Relaxed structures: amorphous SiO2/HfO2 with an oxide layer of 75% In and 25% Nb

Each slab has the added oxide between SiO2 below and HfO2 above. Learned potentials melted, quenched and relaxed it. DFT then relaxed only its middle, for up to 12 steps.

A slab (Hf24In6Nb2O110Si24), relaxed in r2SCAN:
166
Lattice="10.5 0 0 0 10.5 0 0 0 29" pbc="T T F"
O 8.393 4.509 5.044
O 8.244 7.063 5.034
O 7.973 9.884 5.119
O 0.347 5.81 5.255
O 7.394 2.097 5.386
O 5.726 4.216 5.519
O 3.001 4.612 5.548
Si 9.213 5.822 5.57
O 9.852 1.128 5.722
Si 7.237 3.66 5.823
Si 8.248 0.815 5.895
Si 8.273 8.459 5.875
O 0.649 3.451 5.966
Si 1.443 4.853 6.059
O 4.195 2.248 6.155
Si 4.308 3.884 6.242
O 9.821 8.393 6.312
Si 0.405 1.994 6.602
O 1.873 1.411 6.853
O 1.326 9.439 7.122
Si 3.43 1.327 7.243
O 9.158 5.789 7.197
O 7.431 8.527 7.291
O 3.8 10.243 7.347
O 7.784 0.582 7.449
O 7.485 3.846 7.436
O 1.698 5.361 7.589
Si 0.031 8.687 7.715
O 4.382 4.26 7.846
O 3.086 7.684 7.909
O 10.147 2.132 7.998
Si 2.68 9.255 7.97
Si 8.338 4.94 8.293
Si 7.905 9.722 8.329
Si 1.965 6.646 8.528
O 0.535 7.417 8.585
O 3.798 1.893 8.715
O 9.495 9.501 8.659
Si 4.388 3.307 9.188
O 9.554 4.32 9.207
Si 9.932 2.772 9.449
O 7.463 5.782 9.372
O 2.204 9.714 9.45
O 5.904 3.095 9.704
O 7.104 9.887 9.744
O 8.518 2.177 10.036
O 2.513 6.288 9.969
O 0.778 2.511 10.339
O 3.326 3.516 10.413
Si 7.144 2.762 10.687
Si 7.127 5.699 10.984
Si 2.26 2.435 11.051
O 5.51 5.975 11.102
Si 2.217 9.88 11.052
O 2.83 0.898 11.227
Si 7.314 10.38 11.284
Si 2.275 6.952 11.431
O 7.472 4.137 11.453
O 8.87 0.018 11.636
O 6.674 1.439 11.591
O 2.94 8.489 11.558
O 0.735 6.924 11.749
O 0.828 9.931 11.858
O 7.861 6.675 12.006
O 3.11 5.88 12.36
Si 4.734 5.878 12.528
O 6.539 9.611 12.475
O 2.11 2.93 12.583
Si 9.972 10.032 12.717
O 5.145 4.364 13.034
O 9.454 8.658 13.386
O 5.053 7.126 13.533
In 7.341 7.834 13.632
In 0.197 6.99 13.69
In 6.279 0.914 13.844
O 10.159 0.638 13.918
O 0.425 4.867 13.987
Nb 2.017 4.034 14.08
O 7.868 2.387 14.416
O 2.075 7.534 14.451
Si 5.039 4.057 14.643
O 8.973 6.433 14.837
O 4.962 2.409 14.856
O 3.59 4.779 14.917
O 7.792 10.249 14.86
In 8.459 4.374 15.132
Hf 3.752 8.172 15.052
O 5.122 10.081 15.063
O 6.328 4.872 15.217
Nb 9.104 1.206 15.418
O 1.772 2.864 15.433
O 6.518 7.74 15.603
O 2.709 9.793 15.97
O 9.691 2.962 16.138
In 3.936 1.016 16.262
Hf 6.823 9.531 16.549
O 3.977 7.182 16.756
O 10.4 0.616 16.851
In 9.639 6.795 16.866
O 7.905 0.87 17.046
O 0.765 5.378 17.039
Hf 6.012 6.063 16.983
O 8.058 5.201 17.097
O 4.824 4.502 17.216
O 0.842 8.041 17.265
O 8.567 8.621 17.293
Hf 1.179 3.328 17.407
O 2.407 1.533 17.611
Hf 1.476 9.961 17.562
O 5.396 0.234 17.651
Hf 2.103 6.611 18.14
O 6.261 8.07 18.202
O 2.476 4.441 18.525
Hf 9.334 1.208 18.557
O 2.795 8.973 18.706
O 10.424 2.905 18.911
O 7.794 2.573 19.024
O 6.39 5.351 18.971
O 9.11 6.461 19.048
Hf 4.366 4.489 19.142
Hf 6.32 1.116 19.245
Hf 8.181 4.609 19.152
O 4.081 6.515 19.335
Hf 8.153 8.229 19.258
Hf 4.525 8.459 19.295
O 0.24 10.441 19.427
O 8.036 10.339 19.486
O 5.192 2.74 19.71
O 1.29 6.827 19.872
O 5.519 9.944 20.172
O 7.06 7.422 20.774
O 9.463 8.331 20.979
O 9.007 4.277 21.126
O 3.886 4.701 21.338
O 6.517 1.319 21.447
Hf 10.312 10.231 21.412
O 3.904 1.321 21.498
O 9.224 1.424 21.476
O 6.415 4.766 21.457
O 3.954 8.171 21.462
O 1.132 4.794 21.681
Hf 0.463 6.79 21.664
Hf 5.394 3.047 21.834
Hf 0.062 2.992 21.941
Hf 5.5 6.581 21.864
O 1.204 1.135 22.005
O 1.226 8.738 22.211
Hf 5.301 10.26 22.177
Hf 8.075 8.002 22.535
O 6.099 8.529 22.666
Hf 7.986 4.694 22.859
O 9.379 6.427 22.871
Hf 7.854 1.381 23.012
Hf 2.68 4.796 22.983
O 8.814 9.902 22.974
Hf 2.779 1.517 23.145
Hf 2.92 8.143 23.12
O 6.748 3.133 23.342
O 4.027 3.118 23.374
O 4.105 6.409 23.383
O 6.949 6.368 23.361
O 1.651 6.552 23.425
O 1.549 3.126 23.546
O 9.223 3.051 23.493
O 3.481 10.098 23.569
O 6.238 0.438 23.752

A slab (Hf24In6Nb2O110Si24), relaxed in r2SCAN:
166
Lattice="10.5 0 0 0 10.5 0 0 0 29" pbc="T T F"
O 4.413 2.258 5.096
O 3.94 5.146 5.146
O 2.058 3.404 5.285
O 4.41 7.723 5.4
O 5.436 10.142 5.487
O 2.868 0.084 5.556
Si 3.628 3.621 5.63
O 1.858 6.798 5.555
O 9.622 7.086 5.604
Si 4.308 0.776 5.844
O 0.536 1.276 5.793
O 7.02 7.79 5.761
Si 3.434 6.524 5.882
O 0.703 9.109 5.974
O 10.113 3.799 6.125
Si 5.616 8.594 6.051
Si 0.883 2.815 6.214
O 7.891 5.193 6.234
Si 0.564 7.515 6.232
Si 1.424 10.497 6.293
Si 8.194 6.815 6.355
O 8.135 2.381 6.946
Si 8.693 3.921 6.899
O 3.928 3.719 7.218
O 4.317 1.161 7.436
O 3.536 6.479 7.492
O 1.507 2.741 7.73
O 5.439 8.671 7.668
O 0.491 7.145 7.828
O 1.609 0.13 7.915
O 8.406 7.182 7.936
O 6.822 0.281 7.964
Si 7.302 1.797 8.23
Si 4.563 2.6 8.173
O 6.127 2.892 8.271
O 8.848 4.271 8.459
Si 1.221 1.483 8.717
O 10.13 1.426 8.822
Si 3.871 5.621 8.773
Si 6.03 9.64 8.818
Si 9.74 7.282 8.874
O 5.316 5.298 9.202
O 3.886 2.789 9.628
O 9.798 8.716 9.62
O 7.887 1.784 9.73
O 5.105 0.125 9.792
O 2.706 5.5 9.84
O 9.891 6.048 9.937
O 6.84 8.746 9.864
Si 9.069 4.627 10.039
O 1.774 1.503 10.206
Si 9.418 1.747 10.238
O 9.825 3.276 10.673
Si 2.99 2.256 10.922
O 7.775 4.902 10.902
In 5.905 4.304 10.987
Si 9.798 9.313 11.145
O 9.742 0.466 11.181
Si 5.351 0.832 11.287
O 5.976 2.303 11.417
Si 2.775 5.19 11.489
Si 6.867 8.722 11.508
O 2.449 3.594 11.657
O 3.783 1.145 11.796
O 0.631 8.734 11.847
O 8.448 8.825 11.885
O 4.317 5.337 11.992
O 6.144 7.433 12.055
O 6.186 10.157 12.058
O 1.82 6.268 12.19
Si 1.501 7.774 12.866
O 2.961 8.429 13.144
In 4.664 7.005 13.437
O 0.674 7.642 14.212
O 5.11 8.71 14.411
O 8.472 8.097 14.659
Hf 3.528 9.945 14.746
In 6.889 9.549 14.84
O 1.404 10.377 14.796
O 8.658 0.186 14.925
O 5.318 0.594 14.904
O 4.102 6.049 15.15
Hf 10.165 9.076 15.177
O 5.102 3.765 15.647
O 3.265 1.475 15.771
O 10.223 2.357 15.773
O 6.698 5.802 15.824
Si 5.197 5.383 16.111
Hf 1.368 1.322 16.345
Nb 5.111 2.03 16.263
Nb 8.817 1.338 16.524
O 6.969 1.758 16.458
In 8.199 6.983 16.457
O 3.316 9.224 16.503
O 10.328 0.049 16.819
O 6.948 8.737 16.795
O 10 8.123 16.951
O 4.799 5.518 17.761
O 1.569 2.786 17.892
O 8.908 2.579 18.026
O 4.63 2.685 18.01
O 8.896 5.588 17.963
O 1.728 0.307 18.22
O 5.123 0.267 18.151
O 1.498 5.424 18.248
O 8.405 0.063 18.309
In 10.352 4.052 18.339
Hf 3.404 9.537 18.436
In 3.176 4.162 18.466
Hf 0.054 9.339 18.571
Hf 6.633 9.406 18.602
O 1.848 8.328 18.951
O 4.779 8.284 19.163
O 7.122 7.575 19.272
Hf 5.254 6.417 19.679
O 10.029 7.749 19.714
Hf 8.513 1.544 19.824
Hf 5.065 1.63 19.824
Hf 8.562 6.305 19.803
Hf 1.367 6.598 19.832
Hf 1.589 1.607 19.871
O 6.808 2.529 19.889
O 10.361 2.605 20.045
O 3.262 2.759 20.118
O 10.391 0.045 20.223
O 3.362 5.682 20.172
O 6.792 0.028 20.326
O 3.354 0.146 20.251
O 6.804 5.303 20.313
O 10.327 5.275 20.319
O 1.578 1.258 21.934
O 5.079 1.256 21.932
O 8.58 1.256 21.932
O 1.578 6.509 21.942
O 5.078 6.507 21.937
O 8.583 6.506 21.94
O 1.581 3.983 22.134
O 5.079 3.982 22.133
O 8.582 3.981 22.132
O 1.581 9.231 22.131
O 5.081 9.23 22.129
O 8.584 9.229 22.132
Hf 3.33 5.097 22.425
Hf 6.832 5.095 22.423
Hf 10.331 5.097 22.426
Hf 3.331 10.346 22.417
Hf 6.833 10.344 22.416
Hf 10.332 10.346 22.419
Hf 1.58 2.509 23.52
Hf 5.08 2.507 23.518
Hf 8.581 2.507 23.518
Hf 1.581 7.762 23.524
Hf 5.081 7.76 23.521
Hf 8.583 7.759 23.523
O 3.333 1.214 23.888
O 6.831 1.215 23.886
O 10.328 1.213 23.891
O 3.329 3.655 23.948
O 6.831 3.655 23.946
O 10.331 3.654 23.948
O 3.336 6.466 23.897
O 6.828 6.467 23.892
O 10.329 6.464 23.9
O 3.33 8.908 23.944
O 6.832 8.907 23.944
O 10.333 8.906 23.948

A slab (Hf24In6Nb2O110Si24), relaxed in r2SCAN:
166
Lattice="10.5 0 0 0 10.5 0 0 0 29" pbc="T T F"
O 0.461 9.756 5.069
O 0.655 1.933 5.174
O 9.621 7.134 5.264
O 3.019 0.403 5.502
O 9.746 4.379 5.568
Si 1.363 0.512 5.678
Si 9.87 8.713 5.762
O 8.379 9.39 5.752
Si 10.28 2.947 6.159
Si 9.252 5.818 6.212
O 5.738 10.232 6.181
O 7.651 5.815 6.617
O 3.642 8.702 6.62
Si 4.124 10.233 6.559
O 8.962 2.128 6.697
O 4.944 6.432 6.695
Si 7.14 9.61 6.809
O 2.16 6.698 7.158
O 0.056 8.493 7.215
O 1.25 0.537 7.294
Si 3.674 7.267 7.33
Si 6.43 6.566 7.41
O 0.745 3.134 7.474
O 6.796 8.162 7.473
O 10.139 5.967 7.568
Si 0.728 7.141 7.811
O 7.773 0.113 7.923
O 4.055 0.388 8.052
Si 8.644 1.46 8.149
Si 0.999 1.764 8.331
O 6.143 5.999 8.931
O 3.961 7.389 8.925
O 10.046 1.366 8.995
O 7.581 2.38 8.992
O 2.28 2.178 9.152
Si 3.612 1.282 9.323
O 0.999 7.172 9.41
O 4.835 2.303 9.463
Si 5.275 6.969 9.918
Si 6.351 2.145 10.019
O 5.924 8.382 10.445
O 3.099 0.449 10.61
O 6.398 0.614 10.569
O 8.356 9.404 10.814
Si 0.765 6.614 10.912
O 0.575 5.005 10.971
O 0.644 9.732 10.951
O 6.368 3.321 11.113
Si 6.763 9.625 11.138
O 5.258 5.902 11.16
O 9.982 7.438 11.472
Si 9.753 9.033 11.55
Si 2.012 10.322 11.638
O 2.013 6.902 11.922
Si 5.87 4.615 11.968
O 10.024 2.814 12.256
Si 0.575 4.071 12.32
O 3.074 9.238 12.255
O 2.093 3.574 12.627
O 6.387 9.753 12.716
O 7.254 4.835 12.829
O 1.481 0.615 12.97
O 4.681 4.18 12.966
Si 2.859 7.801 12.966
O 9.629 9.609 13.067
O 8.027 1.925 13.41
O 10.205 4.944 13.43
O 4.236 7.041 13.359
Si 3.424 3.354 13.577
O 3.96 1.804 13.666
Nb 8.635 3.809 13.694
O 7.863 7.636 13.724
Hf 10.045 1.167 13.807
In 5.989 1.005 13.861
In 5.877 8.035 14.325
O 2.272 8.183 14.431
In 2.834 10.365 14.608
Nb 8.77 8.834 14.819
O 10.404 2.746 14.862
O 4.818 9.929 14.899
O 2.997 4.053 15.001
O 9.257 0.171 15.325
O 7.844 3.72 15.345
In 3.365 6.249 15.288
O 10.19 7.911 15.642
O 7.138 9.161 15.682
O 6.118 1.71 15.835
O 5.228 6.768 15.915
O 1.721 0.817 15.965
In 1.463 2.97 16.305
O 1.617 6.104 16.301
Si 6.828 3.061 16.463
Si 0.1 6.622 16.523
O 9.32 5.66 16.606
O 5.848 4.248 16.83
In 5.619 10.352 16.915
O 7.727 2.449 17.705
O 3.04 2.265 17.763
O 0.924 4.276 17.847
O 3.766 9.966 17.769
Hf 5.481 6.04 17.911
O 0.233 1.833 17.968
O 3.648 7.171 17.996
O 7.21 7.31 18.014
O 0.198 9.804 17.958
Hf 1.982 0.482 18.12
O 0.217 7.008 18.144
O 7.293 10.192 18.079
Hf 9.102 0.541 18.305
Hf 8.667 5.915 18.526
O 3.987 4.775 18.598
Hf 2.178 5.756 18.594
O 6.906 4.962 19.023
Hf 3.63 3.041 19.527
Hf 0.375 3.168 19.537
Hf 3.836 8.56 19.536
Hf 7.369 3.145 19.621
O 9.22 4.317 19.611
Hf 0.259 8.523 19.595
Hf 7.139 8.662 19.598
O 2.036 9.584 19.669
O 5.454 9.655 19.814
O 9.021 9.651 19.809
O 5.519 2.323 19.896
O 5.452 7.101 19.939
O 1.994 1.72 20
O 8.992 1.796 19.977
O 1.998 4.331 20.061
O 1.949 7.096 20.068
O 9.003 7.147 20.059
O 0.253 3.008 21.696
O 3.75 3.009 21.694
O 7.252 3.01 21.694
O 0.256 8.26 21.69
O 3.754 8.259 21.692
O 7.256 8.261 21.691
O 0.253 0.481 21.89
O 3.753 0.482 21.887
O 7.255 0.484 21.888
O 0.25 5.732 21.89
O 3.754 5.732 21.889
O 7.251 5.732 21.889
Hf 2.002 1.596 22.178
Hf 5.504 1.597 22.176
Hf 9.005 1.597 22.179
Hf 2.002 6.846 22.174
Hf 5.503 6.848 22.175
Hf 9.001 6.846 22.176
Hf 0.251 4.26 23.28
Hf 3.752 4.26 23.279
Hf 7.25 4.26 23.278
Hf 0.253 9.508 23.277
Hf 3.753 9.51 23.276
Hf 7.254 9.511 23.276
O 5.502 2.964 23.648
O 2.002 8.214 23.645
O 5.505 8.216 23.646
O 9.003 8.215 23.647
O 2.003 0.155 23.704
O 5.502 0.156 23.701
O 9.002 0.157 23.705
O 2.003 2.964 23.651
O 9.004 2.965 23.651
O 2.002 5.406 23.701
O 5.502 5.406 23.703
O 8.999 5.406 23.704

A slab (Hf24In6Nb2O110Si24), relaxed in r2SCAN:
166
Lattice="10.5 0 0 0 10.5 0 0 0 29" pbc="T T F"
O 3.448 8.718 5.066
O 0.634 7.739 5.221
O 6.03 9.548 5.196
O 8.596 8.468 5.554
O 4.009 0.845 5.662
O 7.993 0.663 5.827
Si 2.166 7.961 5.792
Si 4.506 9.771 5.777
O 9.42 3.087 5.946
O 9.349 5.873 6.037
O 2.666 6.396 6.018
Si 7.485 9.611 5.968
O 3.148 3.468 6.13
Si 9.773 7.464 6.11
O 10.472 0.589 6.212
Si 9.185 1.55 6.505
Si 3.411 1.947 6.725
Si 2.521 4.906 6.726
Si 9.834 4.478 6.751
O 0.948 4.583 6.9
O 1.863 9.152 6.906
Si 1.078 0.036 7.267
O 2.069 1.305 7.383
O 4.611 9.432 7.375
O 7.209 9.273 7.531
O 10.144 7.732 7.687
O 4.399 2.02 8.022
O 8.902 1.745 8.105
O 3.348 5.159 8.083
O 9.188 4.302 8.239
Si 5.838 8.989 8.329
O 0.243 10.16 8.607
O 5.655 7.423 8.718
Si 10.258 8.679 9.007
Si 9.5 2.904 9.106
Si 4.577 1.066 9.384
O 5.413 10.118 9.443
O 0.549 2.49 9.574
Si 3.256 4.99 9.696
O 8.861 8.836 9.83
O 3.006 0.932 9.88
O 0.923 8.081 9.936
O 2.916 3.478 10.09
Si 5.773 6.594 10.127
O 4.754 5.354 10.167
O 7.314 6.119 10.207
Si 2.001 2.175 10.301
O 8.607 3.078 10.407
O 2.131 5.882 10.442
O 5.534 1.796 10.481
O 9.958 6.125 10.809
Si 0.932 6.831 10.955
Si 8.436 6.211 11.367
O 5.402 7.498 11.435
Si 8.555 9.242 11.384
O 7.399 10.389 11.425
Si 6.384 1.159 11.721
O 1.852 1.896 11.908
Si 8.431 3.303 12.003
O 8.184 7.725 12.072
O 9.867 9.645 12.186
O 8.233 4.905 12.304
O 7.13 2.419 12.389
O 1.084 7.348 12.476
O 5.301 0.662 12.816
O 9.684 2.728 12.786
Si 5.206 7.288 13.036
O 3.821 6.608 13.399
Nb 2.196 1.461 13.702
Hf 0.235 8.615 13.716
O 6.479 6.565 13.768
O 5.488 8.76 13.781
Si 4.974 10.296 14.122
O 0.79 0.101 14.153
O 3.332 10.245 14.209
O 8.033 9.735 14.366
In 9.715 1.68 14.472
O 3.561 2.378 14.474
O 9.363 7.422 14.646
Nb 7.569 7.912 14.631
O 1.083 2.685 14.728
In 3.028 6.559 15.243
O 1.563 8.046 15.216
O 7.768 2.302 15.292
O 5.517 0.235 15.574
In 7.533 0.232 16.141
In 2.664 9.568 16.185
O 9.562 0.815 16.344
In 2.545 2.923 16.29
O 6.934 8.033 16.348
O 6.48 4.396 16.425
O 3.438 4.91 16.446
O 4.054 7.904 16.435
Si 7.515 3.201 16.588
O 1.968 0.937 16.782
O 8.828 3.55 17.51
O 6.793 2.24 17.772
O 4.137 2.668 17.805
Hf 5.006 4.611 17.765
Hf 5.402 8.256 17.873
Hf 0.236 0.743 17.957
O 1.032 2.992 17.96
O 1.342 9.371 17.994
O 4.062 9.942 17.997
O 6.653 10.023 18
O 1.147 6.258 18.072
O 9.055 6.318 18.074
O 9.345 9.569 18.096
O 5.934 6.341 18.232
Hf 5.166 1.043 18.474
Hf 10.334 4.654 18.455
Hf 10.337 7.901 18.544
O 3.713 7.866 19.338
O 9.056 1.201 19.379
O 3.661 4.717 19.354
Hf 7.606 6.272 19.529
In 2.541 2.787 19.564
Hf 7.859 2.807 19.571
Hf 2.501 6.292 19.613
Hf 2.658 9.738 19.577
Hf 7.966 9.813 19.599
O 6.426 4.387 19.792
O 1.213 0.84 19.875
O 3.773 1.021 19.915
O 8.976 4.508 19.922
O 6.481 8.175 19.88
O 8.952 7.967 19.992
O 6.506 1.073 20.062
O 1.129 4.589 20.072
O 1.194 8.02 20.093
O 2.326 2.78 21.677
O 7.576 2.77 21.678
O 2.329 6.268 21.672
O 7.578 6.272 21.675
O 2.328 9.771 21.676
O 7.579 9.766 21.677
O 5.051 2.77 21.871
O 10.299 2.775 21.869
O 5.053 6.269 21.868
O 10.302 6.272 21.865
O 5.053 9.769 21.868
O 10.304 9.775 21.871
Hf 0.917 1.025 22.161
Hf 6.167 1.019 22.162
Hf 0.92 4.524 22.159
Hf 6.168 4.521 22.161
Hf 0.92 8.021 22.156
Hf 6.171 8.019 22.161
Hf 3.583 2.771 23.26
Hf 8.833 2.772 23.261
Hf 3.584 6.269 23.257
Hf 8.836 6.27 23.259
Hf 3.584 9.768 23.259
Hf 8.834 9.77 23.26
O 2.29 1.027 23.63
O 7.54 1.02 23.631
O 2.291 4.527 23.634
O 7.543 4.524 23.631
O 2.292 8.02 23.628
O 7.543 8.021 23.635
O 4.73 1.018 23.684
O 9.981 1.023 23.686
O 4.733 4.52 23.685
O 9.984 4.522 23.684
O 4.733 8.019 23.685
O 9.984 8.02 23.681

A slab (Hf24In6Nb2O110Si24), relaxed in r2SCAN:
166
Lattice="10.5 0 0 0 10.5 0 0 0 29" pbc="T T F"
O 0.962 0.732 5.247
O 6.463 9.793 5.193
O 8.982 10.395 5.254
O 8.366 7.775 5.431
O 3.79 0.089 5.475
O 9.45 2.54 5.495
O 7.145 3.904 5.574
O 9.337 5.275 5.804
Si 7.912 9.303 5.772
Si 9.97 1.032 5.854
O 4.889 5.607 5.877
O 4.597 8.189 5.921
Si 5.062 9.721 6.031
Si 2.286 0.317 6.111
O 4.737 3.018 6.117
Si 8.681 3.822 6.142
Si 5.747 4.28 6.309
Si 9.066 6.73 6.486
Si 4.341 6.861 6.782
O 0.046 7.358 6.816
O 1.889 9.407 6.822
O 2.49 1.681 6.984
O 2.732 6.909 7.127
Si 3.699 2.698 7.307
Si 1.471 7.931 7.38
O 7.829 9.237 7.406
O 9.979 0.842 7.47
O 5.452 10.163 7.57
O 8.011 6.479 7.745
O 8.748 3.639 7.762
O 3.157 4.156 7.847
O 6.177 4.528 7.859
O 5.326 6.929 8.092
O 4.516 2.015 8.526
O 0.675 4.201 8.486
Si 6.609 5.971 8.466
Si 6.807 9.943 8.46
O 7.689 0.718 8.95
Si 9.326 0.83 8.947
O 1.259 8.2 8.991
Si 9.734 3.727 9.053
Si 2.134 4.018 9.158
O 9.695 2.225 9.682
O 2.29 2.498 9.722
O 9.9 10.037 9.742
O 6.37 9.127 9.805
Si 3.757 1.799 9.934
O 6.995 5.626 9.944
O 3.681 0.224 10.137
Si 0.21 8.689 10.143
O 9.452 4.774 10.265
O 9.657 7.48 10.392
O 2.283 4.984 10.455
O 4.469 2.689 11.075
Si 9.657 6.079 11.214
Si 6.24 8.706 11.353
Si 6.788 5.785 11.515
O 5.905 7.139 11.527
O 1.013 9.014 11.531
In 2.937 9.599 11.566
O 6.774 1.898 11.867
O 6.106 4.497 12.133
Si 1.807 4.913 12.056
O 0.51 5.992 12.097
Si 5.619 2.936 12.174
O 8.278 6.133 12.151
O 7.517 9.15 12.227
O 4.942 9.295 12.24
O 1.055 3.531 12.48
In 8.05 0.614 12.608
O 10.004 1.189 12.618
O 3.019 5.216 13.044
O 2.425 0.326 13.12
O 4.915 2.75 13.624
O 3.198 8.194 13.744
Hf 0.528 10.256 13.735
Hf 10.262 2.929 13.817
Si 4.766 8.665 13.847
O 9.612 8.958 13.827
O 8.47 3.725 14.105
In 7.899 7.93 14.132
O 5.832 7.581 14.213
In 3.866 1.125 14.291
O 8.123 0.977 14.624
In 3.849 4.482 14.836
O 4.961 9.963 14.818
O 0.431 1.378 14.952
O 5.891 4.862 15.09
O 8.384 6.341 15.31
O 3.056 2.517 15.487
O 0.503 3.873 15.501
Nb 7.649 4.663 15.525
Hf 2.295 7.723 15.534
O 1.274 9.49 15.529
O 2.358 5.752 15.786
O 7.437 9.174 15.871
Si 8.069 0.177 15.973
Hf 1.386 2.321 16.456
O 3.668 8.317 16.749
O 0.602 7.458 16.888
O 9.365 0.201 16.982
O 6.943 0.835 16.978
O 9.254 4.718 17.044
O 7.251 3.538 17.134
Hf 5.676 9.358 17.077
Hf 0.676 5.412 17.229
O 4.48 0.59 17.338
O 4.465 3.873 17.302
Hf 0.513 9.394 17.631
O 1.551 0.757 17.762
Hf 5.687 2.339 17.791
O 5.648 7.505 17.84
O 1.589 3.653 17.951
O 2.262 6.036 18.481
Hf 3.666 7.482 18.738
O 7.143 9.46 18.666
Nb 8.544 4.125 18.78
Hf 3.325 4.27 18.844
O 2.101 9.021 18.805
Hf 3.194 0.313 18.884
Hf 8.357 0.634 18.876
O 9.567 2.338 19.196
O 7.306 5.427 19.16
O 10.021 5.381 19.203
In 7.234 7.451 19.192
O 6.971 2.163 19.276
O 4.156 2.25 19.302
O 4.555 9.334 19.307
O 9.824 9.525 19.256
O 4.568 5.77 19.421
O 8.582 0.516 20.943
O 8.583 4.012 20.943
O 8.585 7.51 20.941
O 3.329 0.51 20.957
O 3.33 4 20.964
O 3.333 7.498 20.957
O 5.853 0.512 21.141
O 5.855 4.01 21.147
O 0.611 7.513 21.148
O 5.856 7.508 21.137
O 0.607 0.512 21.153
O 0.608 4.01 21.156
Hf 4.735 2.26 21.443
Hf 9.992 2.262 21.435
Hf 4.738 5.758 21.442
Hf 9.993 5.762 21.431
Hf 4.74 9.258 21.434
Hf 9.995 9.262 21.432
Hf 2.075 0.508 22.544
Hf 7.324 0.513 22.526
Hf 2.073 4.007 22.548
Hf 7.327 4.013 22.528
Hf 2.075 7.507 22.542
Hf 7.326 7.512 22.523
O 3.366 2.253 22.921
O 8.614 2.266 22.9
O 3.365 5.757 22.916
O 8.615 5.766 22.895
O 3.367 9.254 22.905
O 8.614 9.263 22.893
O 0.923 2.26 22.972
O 6.175 2.262 22.962
O 0.922 5.762 22.968
O 6.175 5.765 22.962
O 0.924 9.26 22.97
O 6.175 9.262 22.956
